Relaxed point defects in SnMg2O4 (Fd-3m)

Each is one defect in a periodic cell, named by the atoms that it adds and removes. Nearby atoms may have rearranged, and its site needn't be the most stable one. Unless it was free, the lattice is the bulk crystal's, which may come from another functional.

One O vacancy (Mg24O47Sn12), relaxed in r2SCAN:
83
Lattice="8.5724 4.2862 -4.2862 -12.8586 -12.8586 0 -4.2862 8.5724 -4.2862" pbc="T T T"
Sn -3.229 5.354 -7.507
Sn 1.066 9.64 -7.516
Sn -7.36 1.22 -7.36
O -6.491 -2.216 -6.491
O -4.224 0.098 -6.486
O -2.157 2.09 -6.496
O 0.074 4.364 -6.508
O 4.338 8.635 -6.507
Mg -6.429 -4.283 -6.429
O -10.656 -2.09 -6.379
Mg -8.567 -2.11 -6.449
O -8.644 -0.068 -6.395
Mg -10.688 0.012 -6.439
Mg -4.15 2.153 -6.428
O -4.394 4.186 -6.384
Mg 2.135 4.287 -6.415
Mg -0.019 6.431 -6.414
O 2.076 6.376 -6.444
O -2.092 6.482 -6.37
O -0.062 8.508 -6.37
Mg -2.153 8.585 -6.402
Sn -5.369 -1.059 -5.369
Sn -1.038 3.235 -5.346
Sn 3.226 7.521 -5.325
O -4.356 -6.382 -4.356
O -14.968 -4.354 -4.358
O -8.629 -2.077 -4.36
O -2.085 -0.04 -4.369
O -4.394 2.202 -4.394
O 4.227 2.213 -4.364
O -6.384 4.186 -4.394
Mg -6.399 -6.429 -4.274
Mg -12.9 -4.278 -4.283
O -6.364 -4.347 -4.348
Mg -4.284 -4.312 -4.284
Mg -10.7 -2.141 -4.305
Mg -2.154 -2.11 -4.294
O -0.078 -2.073 -4.346
O -10.656 -0.064 -4.348
Mg -8.569 0.008 -4.328
Mg 0.008 0.01 -4.289
Mg 2.153 2.144 -4.279
O 2.209 4.225 -4.348
Mg -4.292 4.287 -4.292
Mg 4.284 4.296 -4.278
Mg -2.163 6.462 -4.281
O -0.074 6.495 -4.343
O -8.5 -6.485 -4.205
O -10.794 -4.208 -4.212
O -2.2 -4.204 -4.191
O -12.793 -2.194 -4.192
O -4.228 -2.194 -4.228
O -6.486 0.098 -4.224
O 2.094 0.066 -4.221
O -8.478 2.092 -4.221
O 0.081 2.087 -4.213
Mg -6.428 2.153 -4.15
O -2.221 4.349 -4.234
O 6.337 4.366 -4.218
O -4.242 6.337 -4.242
Sn -11.787 -7.496 -3.212
Sn -7.499 -3.21 -3.215
Sn -3.226 1.082 -3.226
O -8.507 -8.506 -2.193
O -6.498 -6.479 -2.19
Mg -10.701 -4.285 -2.152
O -4.191 -4.204 -2.2
Mg -4.294 -2.11 -2.154
O -2.199 -2.125 -2.199
O 0.068 0.08 -2.236
O 2.096 2.093 -2.212
O -12.921 -8.633 -2.078
O -10.651 -6.356 -2.079
Mg -8.565 -6.429 -2.133
O -8.634 -4.347 -2.077
Mg -2.137 -4.119 -2.137
O -6.365 -2.069 -2.079
O -4.369 -0.04 -2.085
Mg 0.012 2.144 -2.113
O -2.093 2.215 -2.093
Sn -9.649 -9.639 -1.055
Sn -5.341 -5.352 -1.076
Sn -1.039 -1.005 -1.039
